Relaxed point defects in SrZn2O3 (Immm)

Each is one defect in a periodic cell, named by the atoms that it adds and removes. Nearby atoms may have rearranged, and its site needn't be the most stable one. Unless it was free, the lattice is the bulk crystal's, which may come from another functional.

One interstitial S atom (O72SSr24Zn48, charge -2), relaxed in r2SCAN:
145
Lattice="-9.9667 8.5206 0 -9.9667 -8.5206 0 0 8.5206 10.4315" pbc="T T T"
Sr -9.956 -8.348 0.005
O -8.311 -6.411 0.004
O -11.589 -6.255 0.002
Sr -6.665 -4.472 0.002
Sr -9.993 -4.265 0.002
Sr -13.292 -4.164 0.002
O -14.797 -2.156 0.004
O -11.775 -2.152 0.004
O -8.887 -2.154 0.018
S -3.318 -2.151 0.048
Sr -13.294 -0.147 0.004
Sr -16.595 -0.029 0.005
Sr -9.997 -0.038 0.004
Sr -6.66 0.17 0.004
O -14.993 1.954 0.005
O -11.594 1.951 0.003
O -8.309 2.109 0.003
O -5.029 2.263 0.003
Sr -9.955 4.042 0.003
Sr -6.627 4.248 0.001
O -7.713 6.37 0.017
Zn -5.059 -2.148 1.676
Zn -11.562 6.367 1.688
Zn -8.25 -2.145 1.849
Zn -8.37 6.371 1.84
Zn -14.989 -2.153 1.979
Zn -11.604 -2.154 1.986
O -4.997 0.039 2.019
Zn -14.98 2.047 2.008
Zn -11.612 2.042 2.009
Zn -18.273 2.111 1.991
Zn -8.312 2.108 1.99
Zn -5.022 2.174 2.01
Zn -1.628 2.175 2.01
O -14.961 4.182 2.016
O -11.623 4.174 2.016
O -11.62 8.565 2.019
O -8.293 -4.3 2.07
O -11.62 -4.25 2.118
O -14.966 -0.056 2.115
O -11.623 -0.057 2.114
O -8.296 -0.001 2.07
O -8.328 4.217 2.07
O -5.001 4.269 2.118
O -8.324 8.52 2.07
O -6.625 -2.149 3.091
O -13.296 2.084 3.122
O -3.326 2.133 3.118
O -9.988 6.368 3.094
O -13.295 -2.155 3.19
O -9.93 -2.151 3.168
Zn -3.324 -0.098 3.183
Zn -6.628 -0.05 3.232
O -16.619 2.09 3.177
O -9.967 2.085 3.175
O -6.659 2.125 3.179
Zn -16.59 4.273 3.227
Zn -13.291 4.333 3.178
Zn -9.995 4.268 3.228
O -13.283 6.376 3.217
O -6.689 6.368 3.167
Zn -9.99 8.468 3.23
O -9.958 10.65 3.181
Zn -9.931 -4.24 3.276
Zn -16.651 -0.065 3.275
Zn -13.294 -0.051 3.288
Zn -9.937 -0.063 3.276
Zn -6.688 4.279 3.275
Zn -3.327 4.262 3.295
Sr -14.954 6.371 5.148
Sr -8.309 -2.15 5.229
O -9.971 -0.024 5.244
O -6.651 -0.04 5.198
Sr -14.944 2.114 5.217
Sr -11.641 2.114 5.218
Sr -8.309 2.107 5.22
Sr -4.98 2.102 5.219
O -13.293 4.187 5.173
O -6.647 4.237 5.242
O -16.618 4.256 5.194
O -9.966 4.252 5.195
Sr -11.628 6.372 5.153
Sr -8.305 6.367 5.227
O -9.965 8.481 5.196
O -6.645 8.498 5.241
O -13.294 8.554 5.181
Sr -11.637 10.621 5.22
Sr -8.309 10.628 5.221
O -9.969 12.762 5.244
Sr -11.637 -2.151 5.285
O -13.292 0.014 5.258
O -3.323 4.197 5.264
Sr -4.981 6.365 5.284
Zn -13.294 4.267 7.14
Zn -13.292 8.464 7.147
Zn -10.002 -0.053 7.21
Zn -16.662 4.286 7.166
Zn -9.921 4.286 7.166
Zn -6.616 4.27 7.209
O -13.296 6.367 7.244
Zn -16.662 8.443 7.171
Zn -9.921 8.443 7.168
Zn -3.323 8.439 7.247
Zn -6.615 8.466 7.207
Zn -9.998 12.791 7.209
O -9.995 -2.152 7.31
O -13.292 2.136 7.315
O -9.957 2.136 7.26
O -6.658 2.075 7.262
Zn -3.322 4.293 7.254
O -16.668 6.367 7.292
O -9.914 6.367 7.291
O -6.623 6.368 7.302
O -3.332 6.367 7.278
O -13.292 10.599 7.319
O -9.96 10.596 7.264
O -6.662 10.657 7.258
O -14.966 4.271 8.32
O -11.619 4.273 8.318
O -14.964 8.462 8.325
O -11.619 8.46 8.322
O -11.63 0.049 8.416
O -8.337 -0.007 8.376
Zn -11.595 2.183 8.426
O -8.28 4.223 8.373
O -4.987 4.164 8.415
O -8.28 8.514 8.375
O -4.986 8.573 8.413
Zn -11.6 10.549 8.429
Zn -14.984 10.551 8.429
Zn -8.31 10.627 8.449
Zn -5.023 10.701 8.424
O -11.626 12.688 8.417
O -8.336 12.744 8.374
Zn -8.307 2.106 8.45
Zn -14.993 6.368 8.46
Zn -11.597 6.367 8.452
Zn -18.384 6.372 8.634
Zn -8.192 6.373 8.63
Zn -5.012 6.369 8.717
Zn -1.626 6.367 8.726
O -6.178 6.371 10.365
Sr -3.324 9.06 10.428
Sr -13.291 12.2 10.425
O -10.424 14.886 10.382

One interstitial S atom (O72SSr24Zn48), loosely relaxed in r2SCAN:
145
Lattice="-9.9667 8.5206 0 -9.9667 -8.5206 0 0 8.5206 10.4315" pbc="T T T"
O -11.682 -6.394 0
O -8.723 -6.392 0
Sr -13.267 -4.318 0
Sr -9.984 -4.189 0
Sr -6.61 -3.71 0
O -14.857 -2.284 0
O -11.606 -2.128 0
O -8.345 -2.002 0
O -4.893 -1.981 0
Sr -16.575 -0.555 0
Sr -13.272 -0.02 0
Sr -9.971 0.03 0
Sr -3.302 0.049 0
Sr -6.633 0.1 0
S -16.848 2.131 0
O -14.499 2.127 0
O -11.471 2.13 0
O -8.249 2.128 0
O -4.992 2.128 0
Sr -9.969 4.225 0
Sr -6.634 4.155 0
Sr -13.276 4.275 0
O -8.344 6.258 0
O -11.604 6.383 0
Sr -9.98 8.443 0
Zn -15.004 2.125 1.917
O -8.322 -4.238 2.046
Zn -14.899 -2.202 1.989
Zn -11.641 -2.123 1.959
Zn -8.352 -2.066 1.989
Zn -4.932 -2.062 1.99
O -14.959 -0.055 2.038
Zn -11.674 2.128 1.951
Zn -8.324 2.127 1.986
Zn -4.968 2.127 1.992
Zn -1.621 2.127 1.956
O -14.96 4.311 2.038
Zn -8.351 6.322 1.988
Zn -11.637 6.373 1.96
O -8.322 8.492 2.047
O -11.623 -4.256 2.071
O -11.651 -0.003 2.074
O -8.32 0.035 2.101
O -4.977 0.036 2.105
Zn -18.265 2.125 2.054
O -8.32 4.22 2.1
O -4.978 4.22 2.102
O -11.65 4.259 2.074
O -11.621 8.511 2.069
O -6.649 -2.112 3.088
O -13.328 2.128 3.131
O -6.649 6.367 3.088
Zn -9.967 -4.249 3.246
O -13.278 -2.15 3.17
O -9.983 -2.115 3.157
Zn -16.614 -0.009 3.219
Zn -13.324 0.008 3.24
O -16.599 2.128 3.24
O -10.004 2.128 3.151
O -6.647 2.128 3.177
O -3.286 2.128 3.151
Zn -16.614 4.264 3.218
Zn -13.323 4.251 3.24
O -13.277 6.407 3.171
O -9.981 6.37 3.159
Zn -9.967 8.501 3.249
O -9.965 10.648 3.175
Zn -10.004 0.015 3.267
Zn -6.647 0.008 3.28
Zn -3.295 0.02 3.273
Zn -10.001 4.24 3.267
Zn -6.647 4.247 3.279
Zn -3.3 4.236 3.271
O -9.971 -4.259 5.206
Sr -11.638 -2.132 5.214
Sr -8.307 -2.134 5.214
O -6.653 -0.063 5.238
O -13.298 0.011 5.2
O -9.97 -0.005 5.224
Sr -14.956 2.127 5.2
Sr -11.632 2.128 5.21
Sr -8.31 2.128 5.203
Sr -4.989 2.128 5.232
O -13.298 4.246 5.201
O -3.332 4.246 5.231
O -16.619 4.319 5.193
O -9.971 4.262 5.226
O -6.653 4.319 5.238
Sr -14.956 6.39 5.217
Sr -11.638 6.387 5.218
Sr -8.307 6.387 5.217
Sr -4.989 6.39 5.215
O -13.298 8.532 5.232
O -9.97 8.516 5.207
O -6.653 8.458 5.194
Sr -11.632 10.648 5.221
Sr -8.311 10.648 5.228
Zn -9.967 -0.02 7.182
O -6.633 2.128 7.192
Zn -16.614 4.247 7.152
Zn -13.267 4.236 7.161
Zn -9.967 4.271 7.186
Zn -6.647 4.264 7.214
Zn -3.356 4.251 7.191
Zn -16.613 8.511 7.213
Zn -13.324 8.528 7.192
Zn -10.004 8.536 7.165
Zn -6.647 8.529 7.151
Zn -3.295 8.54 7.159
Zn -10.001 12.76 7.164
O -9.981 -2.15 7.273
O -13.253 2.128 7.281
O -9.966 2.128 7.255
O -16.616 6.367 7.344
O -13.279 6.37 7.261
O -9.983 6.405 7.275
O -6.65 6.408 7.344
O -3.311 6.407 7.261
O -13.329 10.649 7.3
O -10.005 10.649 7.28
O -6.647 10.648 7.255
O -14.945 4.22 8.329
O -8.32 8.556 8.33
O -4.977 8.556 8.326
O -8.319 12.741 8.332
O -11.621 -0.01 8.363
O -8.321 -0.027 8.385
Zn -8.3 2.124 8.378
O -11.623 4.264 8.361
O -8.322 4.282 8.386
O -4.992 4.312 8.393
Zn -18.317 6.322 8.443
Zn -14.899 6.318 8.442
Zn -8.352 6.454 8.443
Zn -4.932 6.458 8.441
O -14.959 8.465 8.393
O -11.651 8.518 8.357
Zn -8.325 10.647 8.445
Zn -4.968 10.647 8.439
O -11.649 12.78 8.357
Zn -11.588 2.126 8.476
Zn -11.641 6.397 8.472
Zn -1.671 6.373 8.472
Zn -15.005 10.646 8.514
Zn -11.674 10.649 8.48

One interstitial S atom (O72SSr24Zn48, charge -1, atomic moments summing to 0.8 μB), relaxed in r2SCAN:
145
Lattice="-9.9667 8.5206 0 -9.9667 -8.5206 0 0 8.5206 10.4315" pbc="T T T"
Sr -9.939 -8.372 0
O -8.306 -6.396 0
O -11.573 -6.238 0
Sr -6.663 -4.424 0
Sr -13.287 -4.154 0
Sr -9.975 -4.225 0
O -14.859 -2.137 0
O -11.725 -2.138 0
O -8.677 -2.139 0
O -5.924 -2.134 0
S -3.327 -2.135 0
Sr -16.6 -0.056 0
Sr -13.288 -0.117 0
Sr -9.977 -0.051 0
Sr -6.665 0.154 0
Sr -3.323 0.567 0
O -15.002 1.967 0
O -11.573 1.967 0
O -8.304 2.125 0
O -5.036 2.284 0
Sr -13.286 3.684 0
Sr -9.938 4.105 0
Sr -6.633 4.296 0
O -10.701 6.388 0
O -7.945 6.377 -0.001
Zn -4.985 -2.132 1.802
Zn -11.627 6.389 1.804
Zn -8.242 -2.143 1.898
Zn -8.362 6.379 1.904
Zn -14.966 -2.137 1.991
Zn -11.602 -2.137 1.988
O -4.983 0.061 2.023
Zn -18.269 2.12 1.981
Zn -14.986 2.054 1.999
Zn -11.585 2.055 1.998
Zn -8.305 2.123 1.981
Zn -5.021 2.196 2
Zn -1.62 2.196 2.001
O -14.949 4.19 2.023
O -11.625 4.192 2.022
O -11.626 8.582 2.023
O -8.283 -4.282 2.074
O -11.615 -4.229 2.111
O -14.958 -0.045 2.11
O -11.614 -0.044 2.109
O -8.287 0.006 2.072
O -8.322 4.24 2.076
O -4.992 4.292 2.11
O -8.32 8.524 2.071
O -6.61 -2.135 3.119
O -13.286 2.097 3.109
O -3.321 2.154 3.112
O -9.998 6.386 3.119
O -13.285 -2.137 3.19
O -9.92 -2.136 3.154
Zn -6.616 -0.023 3.23
Zn -3.321 -0.032 3.196
O -16.619 2.102 3.172
O -9.954 2.103 3.173
O -6.654 2.146 3.172
Zn -16.578 4.274 3.232
Zn -13.286 4.285 3.194
Zn -9.994 4.275 3.231
O -13.286 6.387 3.171
O -6.684 6.385 3.154
Zn -9.991 8.496 3.228
O -9.953 10.665 3.173
Zn -9.929 -4.235 3.274
Zn -16.641 -0.035 3.275
Zn -13.285 -0.025 3.285
Zn -9.93 -0.036 3.276
Zn -6.676 4.286 3.275
Zn -3.321 4.274 3.289
Sr -8.303 -2.136 5.214
O -9.964 -0.015 5.24
O -6.642 -0.015 5.193
Sr -14.944 2.124 5.214
Sr -11.63 2.125 5.213
Sr -8.303 2.128 5.215
Sr -4.977 2.124 5.217
O -13.287 4.214 5.177
O -16.606 4.264 5.194
O -9.966 4.265 5.194
O -6.64 4.264 5.238
Sr -14.946 6.388 5.162
Sr -11.627 6.386 5.164
Sr -8.302 6.384 5.217
O -9.964 8.506 5.192
O -6.642 8.505 5.239
O -13.287 8.557 5.179
Sr -11.63 10.646 5.219
Sr -8.303 10.647 5.217
O -9.966 12.785 5.237
Sr -11.626 -2.134 5.267
O -13.287 0.036 5.252
O -3.321 4.215 5.254
Sr -4.98 6.388 5.269
Zn -13.288 4.274 7.143
Zn -13.285 8.496 7.146
Zn -9.991 -0.024 7.203
Zn -16.643 4.286 7.157
Zn -9.929 4.286 7.158
Zn -6.611 4.274 7.2
Zn -3.32 4.285 7.237
O -13.286 6.384 7.242
Zn -16.641 8.486 7.157
Zn -9.93 8.484 7.155
Zn -6.617 8.497 7.202
Zn -3.321 8.489 7.235
Zn -9.994 12.795 7.2
O -9.999 -2.135 7.312
O -9.953 2.145 7.259
O -6.652 2.102 7.259
O -13.288 2.153 7.319
O -16.651 6.385 7.277
O -9.92 6.384 7.278
O -6.611 6.386 7.312
O -3.32 6.387 7.261
O -13.287 10.618 7.323
O -9.955 10.623 7.259
O -6.654 10.666 7.259
O -14.959 4.292 8.322
O -11.615 4.291 8.32
O -14.957 8.476 8.321
O -11.614 8.476 8.322
O -8.319 0.004 8.36
O -11.625 0.062 8.409
Zn -11.587 2.196 8.43
O -8.283 4.239 8.358
O -4.981 4.191 8.409
Zn -14.967 6.384 8.44
Zn -11.603 6.383 8.443
O -8.287 8.526 8.36
O -4.982 8.581 8.408
Zn -14.986 10.575 8.433
Zn -11.586 10.576 8.433
Zn -5.022 10.716 8.431
O -11.624 12.712 8.41
O -8.321 12.761 8.355
Zn -8.303 2.12 8.45
Zn -18.329 6.379 8.526
Zn -8.243 6.377 8.534
Zn -8.306 10.643 8.45
Zn -4.985 6.388 8.63
Zn -1.661 6.388 8.628

One interstitial B atom (BO27Sr9Zn18, charge +3), loosely relaxed in r2SCAN:
55
Lattice="4.9834 6.3905 5.2158 -4.9834 6.3905 5.2158 4.9834 -6.3905 5.2158" pbc="T T T"
O 1.766 0.039 2.027
Zn -1.653 2.169 1.98
Zn 1.713 2.187 1.99
O 0.036 2.078 3.12
Zn 0.1 -0.012 3.216
Sr 1.642 1.81 5.082
O 3.305 -4.222 5.186
Sr 4.988 -2.117 5.239
O 3.332 -0.027 5.225
O -0.608 4.277 5.17
O 2.515 4.126 5.777
Zn 4.304 4.598 6.597
Zn -0.129 4.267 7.026
B 2.425 3.61 7.057
Zn -3.141 4.24 7.069
Zn 3.301 -0.175 7.187
Zn 6.675 -0.077 7.177
O 6.752 2.071 7.172
O 3.461 6.371 7.184
Zn 0.046 8.543 7.197
O 3.284 -2.175 7.34
O -0.004 2.03 7.282
O 3.118 2.399 7.278
O 0.073 6.411 7.31
O 6.563 -2.118 7.374
O 1.683 4.166 8.082
O 4.94 0.168 8.236
O 5.128 4.199 8.316
O -1.62 4.255 8.337
O 1.702 -0.038 8.393
Zn -1.666 2.152 8.429
Zn 5.109 2.167 8.431
Zn -1.599 6.34 8.436
Zn 1.781 6.344 8.372
O 1.705 8.515 8.426
O -1.612 8.614 8.448
Zn 4.931 -2.185 8.535
Zn 1.545 1.975 8.514
Sr 3.39 4.244 10.312
O 1.706 6.215 10.346
Sr 6.648 0.12 10.405
Sr 3.39 0.171 10.404
Sr 0.068 0.414 10.364
O 5.007 2.136 10.422
O 1.696 2.273 10.418
Sr 6.673 4.218 10.45
O 4.994 6.307 10.395
Sr 0.083 8.199 10.396
Sr 3.379 8.309 10.392
O 0.791 10.702 10.541
Zn 4.961 6.297 12.391
O 5.011 4.245 12.464
Zn 3.336 4.233 13.588
O 3.343 6.242 13.701
Zn 6.553 4.233 13.799

One interstitial B atom (BO27Sr9Zn18, charge +1), relaxed in r2SCAN:
55
Lattice="4.9834 6.3905 5.2158 -4.9834 6.3905 5.2158 4.9834 -6.3905 5.2158" pbc="T T T"
Zn -1.638 2.145 2.003
Zn 1.648 2.062 1.976
O 1.651 -0.06 2.164
O 0.004 2.111 3.189
O 0.534 4.246 5.037
O 2.955 4.25 5.007
O 3.348 -4.173 5.22
O 3.349 -0.108 5.217
Sr 1.657 1.649 5.167
Sr 4.977 2.115 5.237
O -3.31 4.248 5.231
Sr -1.676 6.398 5.237
Sr 4.975 6.38 5.236
Sr 4.938 -2.14 5.272
B 1.753 4.249 5.675
O 6.643 -2.141 7.135
Zn 3.345 -0.033 7.215
Zn 6.637 0.047 7.196
O 0.032 2.12 7.237
Zn 6.636 4.245 7.205
O 0.031 6.382 7.237
Zn -0.029 8.529 7.214
O 3.339 -2.139 7.345
O 3.293 2.083 7.258
Zn 3.072 4.246 7.35
Zn 0.244 4.252 7.318
O 3.293 6.413 7.258
O 6.636 2.164 7.384
Zn 5.065 -2.141 8.348
O 1.651 -0.031 8.332
O -1.567 4.249 8.272
O 4.869 4.248 8.28
O 1.65 8.531 8.332
O 4.988 -0.003 8.406
Zn -1.591 2.178 8.438
Zn 4.911 2.17 8.444
Zn -1.595 6.321 8.435
Zn 4.911 6.329 8.442
O -1.673 8.478 8.381
Zn 1.657 2.085 8.508
Zn 1.656 6.418 8.506
O 1.643 4.252 8.8
Sr 6.642 0.457 10.387
O 4.946 2.211 10.436
Sr 6.641 4.251 10.43
O 4.945 6.289 10.435
O 1.649 1.902 10.467
Sr 3.351 4.251 10.482
O 1.654 6.596 10.469
Sr 3.308 8.492 10.453
Zn 4.955 6.365 12.426
O 4.974 4.251 12.54
Zn 3.253 4.245 13.529
O 3.314 6.409 13.598
Zn 6.642 4.249 13.699

One interstitial B atom (BO27Sr9Zn18, charge +2, atomic moments summing to 0.6 μB), loosely relaxed in r2SCAN:
55
Lattice="4.9834 6.3905 5.2158 -4.9834 6.3905 5.2158 4.9834 -6.3905 5.2158" pbc="T T T"
O 1.773 0.041 2.013
Zn -1.647 2.167 1.985
Zn 1.725 2.19 1.996
O 0.047 2.08 3.134
Zn 0.101 -0.018 3.201
Sr 1.648 1.797 5.095
O 3.309 -4.218 5.186
Sr 4.99 -2.123 5.231
O 3.339 -0.034 5.236
O -0.647 4.281 5.159
O 2.446 4.139 5.786
Zn 4.289 4.585 6.579
Zn -0.144 4.269 7.017
B 2.399 3.621 7.065
Zn -3.146 4.242 7.061
Zn 3.306 -0.182 7.2
Zn 6.685 -0.076 7.179
O 6.757 2.07 7.16
O 3.461 6.376 7.169
Zn 0.045 8.544 7.207
O 3.29 -2.181 7.322
O -0.001 2.038 7.255
O 3.103 2.413 7.258
O 0.074 6.403 7.292
O 6.578 -2.118 7.368
O 1.681 4.171 8.11
O 4.949 0.168 8.251
O 5.124 4.198 8.315
O 1.705 -0.04 8.404
Zn -1.658 2.155 8.421
Zn 5.114 2.175 8.43
O -1.624 4.258 8.351
Zn -1.596 6.342 8.434
Zn 1.784 6.342 8.361
O 1.707 8.512 8.433
Zn 4.935 -2.182 8.533
Zn 1.54 1.973 8.506
O -1.606 8.608 8.474
Sr 3.4 4.222 10.315
O 1.717 6.205 10.342
Sr 6.656 0.138 10.415
Sr 3.393 0.194 10.406
Sr 0.071 0.408 10.375
O 5.023 2.138 10.426
O 1.695 2.274 10.417
Sr 6.67 4.215 10.441
O 4.993 6.298 10.39
Sr 0.096 8.189 10.398
Sr 3.382 8.307 10.384
O 0.78 10.692 10.527
Zn 4.962 6.294 12.395
O 5.006 4.243 12.454
Zn 3.345 4.24 13.627
O 3.349 6.255 13.712
Zn 6.55 4.23 13.803

One interstitial Co atom (CoO27Sr9Zn18, charge +3, atomic moments summing to 1.9 μB), loosely relaxed in r2SCAN:
55
Lattice="4.9834 6.3905 5.2158 -4.9834 6.3905 5.2158 4.9834 -6.3905 5.2158" pbc="T T T"
Zn 1.656 -2.124 1.942
Zn -1.642 2.146 2.019
Zn 1.661 2.104 1.965
O 1.662 -0.009 2.229
O 0.008 2.109 3.192
Sr 1.674 1.323 4.927
O 3.44 -0.197 5.216
O -3.325 4.386 5.226
O 3.053 4.442 5.231
O 0.284 4.466 5.221
O 3.338 -4.219 5.264
Sr 5.012 -2.169 5.276
Co 1.649 3.578 6.069
O 0.315 2.415 6.827
O 3.043 2.387 6.859
Zn 3.334 -0.102 7.172
Zn 6.638 0.004 7.172
O 6.634 2.143 7.229
Zn -0.02 8.535 7.231
O 6.648 -2.101 7.321
Zn -0.172 4.389 7.333
Zn 3.515 4.387 7.291
O -0.005 6.387 7.292
O 3.334 6.393 7.281
O 3.355 -2.139 7.432
O 1.655 0.126 8.224
O 4.916 0.164 8.312
O 1.673 4.259 8.295
Zn 1.674 2.144 8.418
O -1.719 4.142 8.409
O 5.038 4.155 8.417
O -1.669 8.5 8.402
O 1.661 8.494 8.364
Zn 5.046 -2.179 8.499
Zn 5.051 2.147 8.493
Zn -1.588 6.331 8.452
Zn 4.909 6.328 8.452
Zn 1.671 6.384 8.49
Sr 0.018 0.08 10.395
Sr 3.309 0.07 10.404
O 1.656 2.091 10.419
O 4.861 6.207 10.437
O 1.664 6.365 10.432
Sr 0.03 8.421 10.424
Sr 3.293 8.426 10.437
Sr 6.645 0.249 10.465
O 4.966 2.165 10.476
Sr 3.288 4.219 10.475
Sr 6.643 4.152 10.507
Zn 4.969 6.276 12.389
O 4.949 4.248 12.645
O 3.384 6.567 13.519
Zn 3.262 4.209 13.718
Zn 6.645 4.223 13.738
Zn 3.211 8.536 13.725

One interstitial Co atom (CoO27Sr9Zn18, charge +1, atomic moments summing to 2 μB), loosely relaxed in r2SCAN:
55
Lattice="4.9834 6.3905 5.2158 -4.9834 6.3905 5.2158 4.9834 -6.3905 5.2158" pbc="T T T"
Zn 1.661 2.082 1.984
Zn -1.603 2.158 2.012
O 1.662 -0.029 2.142
O 0.021 2.099 3.204
O 3.375 -4.159 5.231
O 3.377 -0.13 5.226
Sr 1.662 1.578 5.229
Sr 4.985 2.117 5.229
O -0.11 4.248 5.229
Co 1.662 4.245 5.229
O 3.432 4.243 5.232
Sr -4.962 6.368 5.225
Sr -1.683 6.37 5.225
O 6.645 -2.141 7.196
Zn 3.381 -0.055 7.222
Zn 6.645 0.028 7.198
Zn 6.645 4.244 7.183
Zn -0.059 8.548 7.227
O 3.352 -2.144 7.341
O 0.021 2.097 7.26
O 3.303 2.095 7.261
Zn 0.066 4.243 7.262
Zn 3.258 4.242 7.262
O 0.024 6.396 7.257
O 3.301 6.396 7.257
O 6.646 2.132 7.352
O 1.66 -0.03 8.307
O -1.63 4.248 8.326
O 4.954 4.247 8.327
O 1.66 8.521 8.314
Zn 5.044 -2.143 8.412
O 5.003 0.007 8.417
Zn -1.609 2.161 8.448
Zn 4.933 2.16 8.448
Zn -1.607 6.337 8.446
Zn 4.93 6.337 8.446
O -1.683 8.49 8.418
Zn 1.662 2.075 8.482
O 1.662 4.244 8.482
Zn 1.662 6.412 8.482
Sr 6.644 0.518 10.439
O 1.661 2.015 10.449
O 4.93 2.231 10.446
Sr 0.02 4.25 10.447
Sr 3.304 4.252 10.448
Sr 6.645 4.251 10.44
O 4.932 6.26 10.442
O 1.662 6.488 10.447
Sr 3.322 8.506 10.444
O 1.662 10.626 10.441
Zn 4.923 6.335 12.438
O 4.955 4.246 12.558
Zn 3.263 4.248 13.629
O 3.302 6.397 13.635
Zn 6.646 4.246 13.698

One interstitial Co atom (CoO27Sr9Zn18, charge -1), loosely relaxed in r2SCAN:
55
Lattice="4.9834 6.3905 5.2158 -4.9834 6.3905 5.2158 4.9834 -6.3905 5.2158" pbc="T T T"
Zn 1.663 2.085 1.975
Zn -1.609 2.156 2.005
O 1.662 -0.059 2.121
O 0.023 2.058 3.171
O 3.363 -4.143 5.23
O 3.374 -0.129 5.228
Sr 1.661 1.696 5.236
Sr -1.658 2.164 5.234
Sr 4.987 2.157 5.233
O -0.286 4.249 5.228
Co 1.664 4.244 5.228
O 3.614 4.242 5.234
Sr -1.653 6.342 5.225
Sr 4.984 6.337 5.225
O 6.645 -2.143 7.109
Zn 3.375 -0.061 7.218
Zn 6.647 0.021 7.185
Zn 0.155 4.242 7.171
Zn 3.166 4.244 7.178
Zn 6.65 4.24 7.189
Zn -0.054 8.546 7.22
O 0.025 2.061 7.295
O 3.303 2.057 7.288
O 6.644 2.155 7.344
O 0.024 6.425 7.291
O 3.303 6.426 7.284
O 3.39 -2.147 7.351
O 1.659 -0.06 8.33
O -1.595 4.245 8.32
O 4.923 4.244 8.314
O 1.66 8.545 8.328
O 5.008 0.038 8.38
O -1.684 8.451 8.391
Zn 5.137 -2.143 8.498
Zn 1.668 2.081 8.49
Zn -1.613 2.159 8.454
Zn 4.933 2.158 8.455
Zn -1.612 6.331 8.452
Zn 4.937 6.329 8.453
Zn 1.664 6.405 8.486
O 1.659 4.247 8.564
Sr 6.629 0.405 10.442
O 1.652 1.997 10.448
O 4.933 2.24 10.447
Sr 0.013 4.252 10.443
Sr 3.319 4.256 10.438
Sr 6.636 4.263 10.443
O 4.935 6.269 10.445
O 1.665 6.508 10.443
O 1.659 10.638 10.439
Zn 4.928 6.329 12.434
O 4.916 4.242 12.573
O 3.3 6.43 13.606
Zn 3.168 4.246 13.716
Zn 6.647 4.243 13.691

One interstitial Co atom (CoO27Sr9Zn18, atomic moments summing to 1 μB), loosely relaxed in r2SCAN:
55
Lattice="4.9834 6.3905 5.2158 -4.9834 6.3905 5.2158 4.9834 -6.3905 5.2158" pbc="T T T"
Zn 1.661 2.075 1.974
Zn -1.6 2.162 2.009
O 1.663 -0.05 2.136
O 0.028 2.071 3.188
O 3.361 -4.161 5.227
Sr 4.966 -2.142 5.23
O 3.358 -0.126 5.227
Sr 1.662 1.629 5.229
Sr -1.662 2.159 5.228
Sr 4.986 2.158 5.228
O -0.185 4.25 5.231
Co 1.661 4.247 5.232
O 3.508 4.247 5.234
Sr -1.67 6.336 5.227
Sr 4.994 6.335 5.228
O 6.645 -2.143 7.135
Zn 3.384 -0.063 7.226
Zn 6.645 0.029 7.186
Zn 0.123 4.244 7.22
Zn 3.201 4.243 7.221
Zn 6.645 4.243 7.191
Zn -0.062 8.553 7.225
O 0.029 2.071 7.27
O 3.295 2.069 7.271
O 6.646 2.15 7.349
O 0.029 6.42 7.269
O 3.296 6.42 7.268
O 3.378 -2.145 7.358
O 1.66 -0.05 8.316
O -1.607 4.247 8.315
O 4.93 4.247 8.315
O 1.661 8.541 8.318
O 5.013 0.031 8.404
Zn -1.602 2.165 8.444
Zn 4.927 2.165 8.444
Zn -1.602 6.33 8.444
Zn 4.927 6.33 8.444
O -1.69 8.461 8.404
Zn 5.104 -2.146 8.46
Zn 1.662 2.072 8.486
O 1.662 4.245 8.544
Zn 1.662 6.417 8.483
Sr 6.643 0.486 10.446
O 1.66 1.993 10.446
O 4.943 2.23 10.443
Sr 6.645 4.243 10.445
Sr 3.34 4.251 10.445
O 4.951 6.263 10.443
O 1.663 6.506 10.442
O 1.661 10.635 10.444
Zn 4.921 6.328 12.441
O 4.929 4.245 12.575
O 3.293 6.419 13.622
Zn 3.202 4.244 13.677
Zn 6.645 4.245 13.696

One interstitial Co atom (CoO27Sr9Zn18, charge +2, atomic moments summing to 2.9 μB), loosely relaxed in r2SCAN:
55
Lattice="4.9834 6.3905 5.2158 -4.9834 6.3905 5.2158 4.9834 -6.3905 5.2158" pbc="T T T"
Zn -1.626 2.146 1.989
Zn 1.661 2.141 1.951
O 1.663 0.02 2.129
O 0.02 2.122 3.201
Sr 1.665 1.44 5.034
O 3.364 -4.242 5.218
O 3.407 -0.138 5.222
O -3.326 4.311 5.22
Sr 4.998 -2.155 5.257
O 0.112 4.404 5.252
O 3.196 4.388 5.251
Co 1.65 3.738 6.146
O 0.067 2.241 7.115
O 3.27 2.231 7.127
Zn 3.352 -0.066 7.194
Zn 6.647 -0.002 7.16
O 6.647 2.117 7.248
Zn 6.643 4.245 7.159
Zn -0.035 8.537 7.205
O 6.646 -2.125 7.309
Zn -0.268 4.38 7.285
Zn 3.583 4.372 7.279
O -0.03 6.404 7.29
O 3.356 6.401 7.285
O 3.349 -2.152 7.367
O 1.659 4.27 8.203
O 1.66 0.054 8.278
O 4.971 0.056 8.342
O 1.661 8.497 8.331
Zn -1.641 2.127 8.426
Zn 1.664 2.132 8.418
Zn 4.968 2.125 8.427
O -1.76 4.216 8.44
O 5.078 4.217 8.437
Zn 1.665 6.387 8.444
O -1.682 8.511 8.416
Zn 5.023 -2.14 8.495
Zn -1.637 6.369 8.456
Zn 4.961 6.366 8.454
Sr 0.008 0.061 10.397
Sr 3.316 0.062 10.396
Sr 6.644 0.269 10.395
O 1.662 2.127 10.399
O 4.944 2.15 10.434
O 4.903 6.253 10.437
O 1.665 6.355 10.403
Sr 0.027 8.465 10.408
Sr 3.298 8.468 10.407
Sr 6.645 4.142 10.481
Sr 3.309 4.236 10.47
Zn 4.956 6.321 12.407
O 4.957 4.238 12.584
O 3.34 6.451 13.558
Zn 3.283 4.249 13.711
Zn 6.645 4.242 13.705
